Relaxed structures from a DFT study of the reaction CH(CH3)2* → H* + C3H6(g) (β-hydride elimination; the group's β H atom goes to a surface Si atom that is two bonds from its site) at the two atoms of one dimer (Si-CH(CH3)2 and Si-H) on otherwise clean Si(001)-2×1

They can include metastable forms and reference structures, such as a clean host or a free molecule. Learned potentials proposed many of the starting structures, and made any amorphous part.

A slab (C3H40Si112), relaxed in r2SCAN+rVV10 with the first 64 atoms held:
155
Lattice="15.3748 0 0 0 15.3748 0 0 0 25" pbc="T T F"
H 1.922 0.789 6
H 5.766 0.789 6
H 9.609 0.789 6
H 13.453 0.789 6
H 1.922 3.055 6
H 5.766 3.055 6
H 9.609 3.055 6
H 13.453 3.055 6
H 1.922 4.633 6
H 5.766 4.633 6
H 9.609 4.633 6
H 13.453 4.633 6
H 1.922 6.899 6
H 5.766 6.899 6
H 9.609 6.899 6
H 13.453 6.899 6
H 1.922 8.476 6
H 5.766 8.476 6
H 9.609 8.476 6
H 13.453 8.476 6
H 1.922 10.742 6
H 5.766 10.742 6
H 9.609 10.742 6
H 13.453 10.742 6
H 1.922 12.32 6
H 5.766 12.32 6
H 9.609 12.32 6
H 13.453 12.32 6
H 1.922 14.586 6
H 5.766 14.586 6
H 9.609 14.586 6
H 13.453 14.586 6
Si 1.922 1.922 6.968
Si 5.766 1.922 6.968
Si 9.609 1.922 6.968
Si 13.453 1.922 6.968
Si 1.922 5.766 6.968
Si 5.766 5.766 6.968
Si 9.609 5.766 6.968
Si 13.453 5.766 6.968
Si 1.922 9.609 6.968
Si 5.766 9.609 6.968
Si 9.609 9.609 6.968
Si 13.453 9.609 6.968
Si 1.922 13.453 6.968
Si 5.766 13.453 6.968
Si 9.609 13.453 6.968
Si 13.453 13.453 6.968
Si 0 1.922 8.327
Si 3.844 1.922 8.327
Si 7.687 1.922 8.327
Si 11.531 1.922 8.327
Si 0 5.766 8.327
Si 3.844 5.766 8.327
Si 7.687 5.766 8.327
Si 11.531 5.766 8.327
Si 0 9.609 8.327
Si 3.844 9.609 8.327
Si 7.687 9.609 8.327
Si 11.531 9.609 8.327
Si 0 13.453 8.327
Si 3.844 13.453 8.327
Si 7.687 13.453 8.327
Si 11.531 13.453 8.327
Si 3.908 0 9.681
Si 7.672 0.001 9.685
Si 11.596 0.001 9.68
Si 15.358 0 9.687
Si 3.866 3.844 9.686
Si 7.629 3.844 9.688
Si 11.544 3.841 9.683
Si 15.316 3.841 9.677
Si 3.908 7.688 9.684
Si 7.66 7.688 9.68
Si 11.588 7.688 9.677
Si 15.36 7.688 9.685
Si 3.867 11.53 9.688
Si 7.63 11.529 9.691
Si 11.538 11.531 9.688
Si 15.314 11.534 9.677
Si 1.954 0 10.941
Si 9.644 0.002 10.937
Si 1.894 3.842 10.937
Si 1.954 7.688 10.943
Si 9.63 7.691 10.927
Si 1.893 11.532 10.936
Si 9.584 3.847 10.954
Si 9.579 11.518 10.967
Si 5.793 0.002 11.141
Si 13.479 0.001 11.143
Si 5.741 3.849 11.149
Si 13.427 3.831 11.124
Si 5.789 7.689 11.149
Si 13.476 7.688 11.131
Si 13.424 11.543 11.126
Si 5.743 11.523 11.154
Si 1.92 1.923 12.267
Si 9.61 1.918 12.276
Si 1.921 5.762 12.267
Si 9.578 5.78 12.253
Si 1.919 9.613 12.267
Si 9.567 9.587 12.282
Si 1.919 13.452 12.266
Si 9.612 13.459 12.27
Si 13.465 5.752 12.518
Si 13.46 9.623 12.521
Si 5.76 13.456 12.55
Si 5.762 1.922 12.552
Si 13.448 1.922 12.552
Si 5.778 5.77 12.563
Si 5.779 9.604 12.573
Si 13.448 13.454 12.552
Si 11.431 5.798 13.738
Si 3.734 1.815 13.805
Si 11.425 1.803 13.817
Si 0.104 2.03 13.802
Si 7.788 2.024 13.809
Si 0.098 5.642 13.79
Si 7.82 5.736 13.798
Si 3.737 5.872 13.803
Si 3.734 9.505 13.803
Si 7.807 9.634 13.844
Si 11.431 9.576 13.755
Si 0.095 9.732 13.791
Si 0.103 13.344 13.801
Si 7.791 13.37 13.796
Si 3.733 13.561 13.805
Si 11.422 13.576 13.813
Si 0.983 0 14.536
Si 2.848 3.845 14.538
Si 10.497 3.813 14.53
Si 0.948 7.688 14.504
Si 2.846 11.532 14.538
Si 10.5 11.567 14.537
Si 8.688 0.008 14.551
Si 8.38 7.667 15.05
Si 10.78 7.682 14.99
Si 8.287 3.869 15.22
Si 3.153 7.688 15.233
Si 8.29 11.534 15.212
Si 3.205 0.001 15.262
Si 10.915 0.001 15.288
Si 0.622 3.842 15.266
Si 0.619 11.533 15.266
H 5.971 6.464 16.378
H 11.381 7.666 16.357
H 5.797 8.207 16.606
C 7.835 7.499 16.868
C 6.323 7.317 16.965
H 8.317 6.567 17.195
H 7.827 9.58 17.493
H 9.395 8.8 17.69
C 8.316 8.641 17.76
H 6.014 7.155 18.002
H 8.077 8.43 18.807

A slab (C3H40Si112), relaxed in r2SCAN+rVV10 with the first 64 atoms held:
155
Lattice="15.3748 0 0 0 15.3748 0 0 0 25" pbc="T T F"
H 1.922 0.789 6
H 5.766 0.789 6
H 9.609 0.789 6
H 13.453 0.789 6
H 1.922 3.055 6
H 5.766 3.055 6
H 9.609 3.055 6
H 13.453 3.055 6
H 1.922 4.633 6
H 5.766 4.633 6
H 9.609 4.633 6
H 13.453 4.633 6
H 1.922 6.899 6
H 5.766 6.899 6
H 9.609 6.899 6
H 13.453 6.899 6
H 1.922 8.476 6
H 5.766 8.476 6
H 9.609 8.476 6
H 13.453 8.476 6
H 1.922 10.742 6
H 5.766 10.742 6
H 9.609 10.742 6
H 13.453 10.742 6
H 1.922 12.32 6
H 5.766 12.32 6
H 9.609 12.32 6
H 13.453 12.32 6
H 1.922 14.586 6
H 5.766 14.586 6
H 9.609 14.586 6
H 13.453 14.586 6
Si 1.922 1.922 6.968
Si 5.766 1.922 6.968
Si 9.609 1.922 6.968
Si 13.453 1.922 6.968
Si 1.922 5.766 6.968
Si 5.766 5.766 6.968
Si 9.609 5.766 6.968
Si 13.453 5.766 6.968
Si 1.922 9.609 6.968
Si 5.766 9.609 6.968
Si 9.609 9.609 6.968
Si 13.453 9.609 6.968
Si 1.922 13.453 6.968
Si 5.766 13.453 6.968
Si 9.609 13.453 6.968
Si 13.453 13.453 6.968
Si 0 1.922 8.327
Si 3.844 1.922 8.327
Si 7.687 1.922 8.327
Si 11.531 1.922 8.327
Si 0 5.766 8.327
Si 3.844 5.766 8.327
Si 7.687 5.766 8.327
Si 11.531 5.766 8.327
Si 0 9.609 8.327
Si 3.844 9.609 8.327
Si 7.687 9.609 8.327
Si 11.531 9.609 8.327
Si 0 13.453 8.327
Si 3.844 13.453 8.327
Si 7.687 13.453 8.327
Si 11.531 13.453 8.327
Si 3.862 0 9.688
Si 7.623 0 9.683
Si 11.545 0 9.687
Si 15.31 0 9.681
Si 3.905 3.842 9.68
Si 7.673 3.842 9.687
Si 11.588 3.845 9.687
Si 15.355 3.844 9.684
Si 3.86 7.687 9.685
Si 7.629 7.688 9.678
Si 11.558 7.687 9.679
Si 15.311 7.687 9.681
Si 3.905 11.533 9.679
Si 7.673 11.533 9.687
Si 11.588 11.53 9.687
Si 15.355 11.531 9.685
Si 1.89 0 10.94
Si 9.575 -0.001 10.945
Si 1.951 3.842 10.937
Si 1.89 7.687 10.94
Si 9.589 7.686 10.925
Si 1.952 11.532 10.937
Si 9.634 3.849 10.956
Si 9.634 11.524 10.957
Si 5.74 0 11.148
Si 13.425 0 11.14
Si 5.791 3.835 11.136
Si 13.479 3.848 11.143
Si 5.742 7.687 11.134
Si 13.431 7.688 11.144
Si 5.791 11.54 11.135
Si 13.479 11.527 11.142
Si 1.923 1.923 12.266
Si 9.611 1.919 12.277
Si 1.921 5.763 12.264
Si 9.645 5.78 12.261
Si 1.922 9.612 12.264
Si 9.646 9.592 12.26
Si 1.923 13.452 12.267
Si 9.611 13.454 12.28
Si 13.456 1.923 12.546
Si 5.758 5.76 12.533
Si 5.757 9.616 12.532
Si 13.456 13.452 12.546
Si 5.77 1.921 12.56
Si 13.447 5.765 12.554
Si 13.447 9.61 12.554
Si 5.77 13.454 12.559
Si 0.107 1.815 13.801
Si 7.799 1.804 13.822
Si 3.736 2.029 13.805
Si 11.434 2.024 13.806
Si 3.737 5.656 13.796
Si 11.414 5.72 13.8
Si 7.799 5.814 13.756
Si 0.105 5.871 13.798
Si 0.106 9.503 13.798
Si 7.799 9.564 13.753
Si 3.737 9.722 13.796
Si 11.415 9.659 13.8
Si 3.736 13.348 13.806
Si 11.435 13.349 13.808
Si 0.107 13.557 13.802
Si 7.797 13.572 13.825
Si 2.841 0.001 14.536
Si 10.557 -0.001 14.549
Si 0.992 3.845 14.538
Si 8.725 3.818 14.532
Si 2.857 7.689 14.527
Si 0.993 11.528 14.538
Si 8.726 11.559 14.531
Si 8.463 7.689 15.037
Si 10.867 7.69 14.98
Si 10.936 3.865 15.227
Si 10.938 11.511 15.232
Si 0.617 -0.001 15.263
Si 8.332 0.001 15.282
Si 3.219 3.846 15.264
Si 0.636 7.687 15.253
Si 3.22 11.531 15.265
H 5.858 6.661 16.206
H 5.734 8.427 16.194
H 11.38 7.687 16.384
C 6.176 7.573 16.72
C 7.698 7.703 16.781
H 7.716 9.853 17.096
H 8.112 6.815 17.278
C 8.119 8.947 17.561
H 9.203 9.057 17.619
H 5.749 7.553 17.727
H 7.728 8.908 18.582
